Relaxed structures: Pm-3m Ni3Ge(100) on Fm-3m K2SnCl6(100)

4 cells of Ni3Ge(100) on 1 of K2SnCl6(100), with [001] along [011]; the film is strained by −0.8% and −0.8% in the plane and +0.9% along its normal. The learned potential PET-MAD placed the film on the substrate, for up to three pairs of terminations. DFT then relaxed up to 6 Å on each side of the interface, with the rest of the substrate held and the rest of the film rigid, and the same atoms of each slab alone.

The interface (24 Cl, 16 Ge, 8 K, 48 Ni and 4 Sn atoms), relaxed in r2SCAN+rVV10:
100
Lattice="6.9867 0 0 0 6.9867 0 0 0 48" pbc="T T F"
Cl 3.451 3.485 6.903
K 3.434 0.003 7.487
Cl 1.774 1.766 9.435
Cl 5.215 1.758 9.373
Sn 3.499 3.489 9.358
Cl 1.776 5.216 9.43
Cl 5.213 5.22 9.369
Cl 3.533 3.496 11.806
K 0.007 3.494 11.851
K 3.5 6.986 11.945
Cl 6.978 6.986 11.915
Sn 0 0 14.357
Cl 1.723 1.723 14.357
Cl 5.264 1.723 14.357
Cl 1.723 5.264 14.357
Cl 5.264 5.264 14.357
Cl 0 0 16.793
K 3.493 0 16.827
K 0 3.493 16.827
Cl 3.493 3.493 16.86
Cl 1.77 1.77 19.297
Cl 5.216 1.77 19.297
Sn 3.493 3.493 19.297
Cl 1.77 5.216 19.297
Cl 5.216 5.216 19.297
K 0 3.5 21.706
Cl 3.498 3.492 21.738
K 3.496 0.005 21.835
Cl 6.98 0.016 21.763
Sn 0.005 0.007 24.178
Cl 1.753 5.252 24.235
Cl 1.782 1.71 24.287
Cl 5.245 1.744 24.271
Cl 5.217 5.287 24.292
K 0.014 3.505 25.979
Cl 0.064 6.983 27.262
Ni 5.251 6.984 28.749
Ni 0.068 1.785 28.789
Ni 3.561 1.778 28.808
Ni 1.832 3.49 28.845
Ni 0.068 5.196 28.791
Ni 3.562 5.203 28.808
Ni 1.871 6.984 28.75
Ni 5.29 3.491 28.85
Ge 1.819 1.733 30.495
Ge 5.304 1.732 30.497
Ni 0.07 3.49 30.515
Ni 3.56 3.49 30.544
Ge 1.819 5.248 30.496
Ge 5.304 5.248 30.497
Ni 0.068 6.984 30.541
Ni 3.562 6.984 30.491
Ni 0.068 1.748 32.283
Ni 3.562 1.739 32.283
Ni 1.812 3.49 32.283
Ni 5.312 3.491 32.282
Ni 0.069 5.233 32.282
Ni 3.561 5.242 32.283
Ni 1.821 6.984 32.282
Ni 5.302 6.984 32.283
Ge 1.815 1.744 34.063
Ge 5.308 1.744 34.063
Ni 0.068 3.49 34.063
Ni 3.562 3.49 34.063
Ge 1.815 5.237 34.063
Ge 5.308 5.237 34.063
Ni 0.068 6.984 34.063
Ni 3.562 6.984 34.063
Ni 0.068 1.744 35.84
Ni 3.562 1.744 35.84
Ni 1.815 3.49 35.84
Ni 5.308 3.49 35.84
Ni 0.068 5.237 35.84
Ni 3.562 5.237 35.84
Ni 1.815 6.984 35.84
Ni 5.308 6.984 35.84
Ge 1.815 1.743 37.592
Ge 5.309 1.743 37.592
Ni 0.067 3.491 37.61
Ni 3.56 3.491 37.61
Ge 1.815 5.237 37.592
Ge 5.309 5.237 37.592
Ni 0.067 6.984 37.61
Ni 3.56 6.984 37.61
Ni 0.07 1.744 39.383
Ni 3.563 1.744 39.383
Ni 1.816 3.49 39.383
Ni 5.31 3.49 39.383
Ni 0.07 5.237 39.383
Ni 3.563 5.237 39.383
Ni 1.816 6.983 39.383
Ni 5.31 6.983 39.383
Ge 1.818 1.743 41.109
Ge 5.312 1.743 41.109
Ni 0.069 3.49 41.118
Ni 3.562 3.49 41.118
Ge 1.818 5.236 41.109
Ge 5.312 5.236 41.109
Ni 0.069 6.983 41.118
Ni 3.562 6.983 41.118

The strained slab of Pm-3m Ni3Ge(100) alone (16 Ge and 48 Ni atoms), relaxed in r2SCAN+rVV10:
64
Lattice="6.9867 0 0 0 6.9867 0 0 0 25.6" pbc="T T F"
Ni 1.815 0.001 6.639
Ni 0.066 1.744 6.639
Ni 3.565 1.745 6.64
Ni 1.815 3.488 6.639
Ni 5.309 3.494 6.639
Ni 0.072 5.238 6.639
Ni 3.558 5.237 6.639
Ni 5.308 6.982 6.639
Ge 1.815 1.744 8.325
Ge 5.309 1.744 8.325
Ni 0.069 3.491 8.345
Ni 3.562 3.491 8.345
Ge 1.815 5.238 8.325
Ge 5.309 5.238 8.324
Ni 0.068 6.984 8.345
Ni 3.562 6.984 8.345
Ni 0.069 1.744 10.105
Ni 3.562 1.744 10.105
Ni 1.815 3.491 10.105
Ni 5.309 3.491 10.105
Ni 0.068 5.238 10.105
Ni 3.562 5.238 10.105
Ni 1.815 6.984 10.105
Ni 5.309 6.985 10.105
Ge 1.815 1.744 11.885
Ge 5.309 1.744 11.885
Ni 0.069 3.491 11.885
Ni 3.562 3.491 11.885
Ge 1.815 5.238 11.885
Ge 5.309 5.238 11.885
Ni 0.069 6.984 11.885
Ni 3.562 6.984 11.885
Ni 0.069 1.744 13.663
Ni 3.562 1.744 13.663
Ni 1.815 3.491 13.663
Ni 5.309 3.491 13.663
Ni 0.069 5.238 13.663
Ni 3.562 5.238 13.663
Ni 1.815 6.984 13.663
Ni 5.309 6.984 13.663
Ge 1.816 1.744 15.415
Ge 5.309 1.744 15.415
Ni 0.067 3.491 15.433
Ni 3.56 3.491 15.433
Ge 1.816 5.237 15.415
Ge 5.309 5.237 15.415
Ni 0.067 6.984 15.433
Ni 3.56 6.984 15.433
Ni 0.07 1.745 17.206
Ni 3.564 1.745 17.206
Ni 1.817 3.49 17.205
Ni 5.31 3.49 17.205
Ni 0.07 5.238 17.206
Ni 3.564 5.238 17.206
Ni 1.817 6.984 17.205
Ni 5.31 6.984 17.205
Ge 1.819 1.743 18.931
Ge 5.312 1.743 18.931
Ni 0.069 3.49 18.941
Ni 3.563 3.49 18.941
Ge 1.819 5.237 18.931
Ge 5.312 5.237 18.931
Ni 0.069 6.984 18.941
Ni 3.563 6.984 18.941

The interface (24 Cl, 16 Ge, 8 K, 48 Ni and 4 Sn atoms), relaxed in r2SCAN+rVV10:
100
Lattice="6.9867 0 0 0 6.9867 0 0 0 48" pbc="T T F"
Cl 3.451 3.485 6.718
K 3.434 0.003 7.302
Cl 5.215 1.758 9.188
Sn 3.499 3.489 9.173
Cl 1.776 5.216 9.245
Cl 5.213 5.22 9.184
Cl 1.774 1.766 9.25
Cl 3.533 3.496 11.621
K 0.007 3.494 11.666
Cl 6.978 6.986 11.73
K 3.5 6.986 11.76
Sn 0 0 14.172
Cl 1.723 1.723 14.172
Cl 5.264 1.723 14.172
Cl 1.723 5.264 14.172
Cl 5.264 5.264 14.172
Cl 0 0 16.608
K 3.493 0 16.642
K 0 3.493 16.642
Cl 3.493 3.493 16.675
Cl 1.77 1.77 19.112
Cl 5.216 1.77 19.112
Sn 3.493 3.493 19.112
Cl 1.77 5.216 19.112
Cl 5.216 5.216 19.112
K 3.826 0.027 21.363
Cl 3.392 3.484 21.548
K 0.135 3.596 21.534
Cl 1.054 6.792 22.441
Cl 5.437 1.703 23.463
Cl 5.244 5.293 23.567
Sn 6.824 6.934 24.581
Cl 1.209 1.654 25.595
Cl 1.056 5.131 25.635
K 5.287 3.416 25.963
Cl 5.097 0.087 26.479
Ni 5.286 0.11 28.784
Ni 1.744 0.11 28.963
Ge 0.011 1.885 29.049
Ge 3.504 1.875 29.045
Ni 1.772 3.603 28.969
Ni 5.241 3.605 29.027
Ge 0.01 5.324 29.049
Ge 3.504 5.331 29.042
Ni 3.52 0.11 30.69
Ni 6.984 0.111 30.712
Ni 5.251 1.837 30.736
Ni 1.758 1.856 30.744
Ni 1.758 5.351 30.743
Ni 5.25 5.37 30.736
Ni 0.014 3.604 30.767
Ni 3.502 3.604 30.778
Ni 1.763 0.11 32.486
Ni 5.248 0.11 32.498
Ni 1.754 3.604 32.512
Ni 5.254 3.603 32.504
Ge 0.012 1.848 32.566
Ge 3.504 1.849 32.565
Ge 0.011 5.359 32.566
Ge 3.505 5.358 32.566
Ni 0.011 0.11 34.298
Ni 3.505 0.11 34.298
Ni 1.758 1.857 34.298
Ni 5.252 1.857 34.298
Ni 0.011 3.603 34.298
Ni 3.505 3.603 34.298
Ni 1.758 5.35 34.298
Ni 5.252 5.35 34.298
Ni 1.758 0.11 36.076
Ni 5.252 0.11 36.076
Ge 0.011 1.857 36.076
Ge 3.505 1.857 36.076
Ni 1.758 3.603 36.076
Ni 5.252 3.603 36.076
Ge 0.011 5.35 36.076
Ge 3.505 5.35 36.076
Ni 0.01 0.11 37.842
Ni 3.504 0.11 37.842
Ni 1.756 1.857 37.843
Ni 5.25 1.857 37.843
Ni 0.01 3.603 37.842
Ni 3.504 3.603 37.842
Ni 1.756 5.35 37.843
Ni 5.25 5.35 37.843
Ni 1.758 0.111 39.611
Ni 5.251 0.111 39.611
Ge 0.011 1.857 39.618
Ge 3.504 1.857 39.618
Ni 1.758 3.604 39.611
Ni 5.251 3.604 39.611
Ge 0.011 5.35 39.618
Ge 3.504 5.35 39.618
Ni 0.011 0.109 41.3
Ni 3.504 0.109 41.3
Ni 1.757 1.857 41.3
Ni 5.251 1.857 41.3
Ni 0.011 3.603 41.3
Ni 3.504 3.603 41.3
Ni 1.757 5.351 41.3
Ni 5.251 5.351 41.3

The strained slab of Pm-3m Ni3Ge(100) alone (16 Ge and 48 Ni atoms), relaxed in r2SCAN+rVV10:
64
Lattice="6.9867 0 0 0 6.9867 0 0 0 25.6" pbc="T T F"
Ni 1.754 0.11 6.599
Ni 5.247 0.11 6.599
Ni 1.754 3.603 6.599
Ni 5.247 3.603 6.599
Ge 0.007 1.857 6.671
Ge 3.5 1.857 6.671
Ge 0.007 5.35 6.671
Ge 3.5 5.35 6.671
Ni 0.007 0.11 8.377
Ni 3.5 0.11 8.377
Ni 1.754 1.857 8.377
Ni 5.247 1.857 8.377
Ni 0.007 3.603 8.377
Ni 3.5 3.603 8.377
Ni 1.754 5.35 8.377
Ni 5.247 5.35 8.377
Ni 1.754 0.11 10.139
Ni 5.247 0.11 10.139
Ni 1.754 3.603 10.139
Ni 5.247 3.603 10.139
Ge 0.007 1.857 10.209
Ge 3.5 1.857 10.209
Ge 0.007 5.35 10.209
Ge 3.5 5.35 10.209
Ni 0.007 0.11 11.938
Ni 3.5 0.11 11.938
Ni 1.754 1.857 11.938
Ni 5.247 1.857 11.938
Ni 0.007 3.603 11.938
Ni 3.5 3.603 11.938
Ni 1.754 5.35 11.938
Ni 5.247 5.35 11.938
Ni 1.754 0.11 13.715
Ni 5.247 0.11 13.715
Ge 0.007 1.857 13.715
Ge 3.5 1.857 13.715
Ni 1.754 3.603 13.715
Ni 5.247 3.603 13.715
Ge 0.007 5.35 13.715
Ge 3.5 5.35 13.715
Ni 0.006 0.11 15.482
Ni 3.499 0.11 15.482
Ni 1.752 1.857 15.482
Ni 5.245 1.857 15.482
Ni 0.006 3.603 15.482
Ni 3.499 3.603 15.482
Ni 1.752 5.35 15.482
Ni 5.245 5.35 15.482
Ni 1.753 0.111 17.251
Ni 5.247 0.111 17.251
Ge 0.006 1.857 17.258
Ge 3.5 1.857 17.258
Ni 1.753 3.604 17.251
Ni 5.247 3.604 17.251
Ge 0.006 5.35 17.258
Ge 3.5 5.35 17.258
Ni 0.006 0.109 18.94
Ni 3.5 0.109 18.94
Ni 1.753 1.857 18.94
Ni 5.246 1.857 18.94
Ni 0.006 3.603 18.94
Ni 3.5 3.603 18.94
Ni 1.753 5.351 18.94
Ni 5.246 5.351 18.94
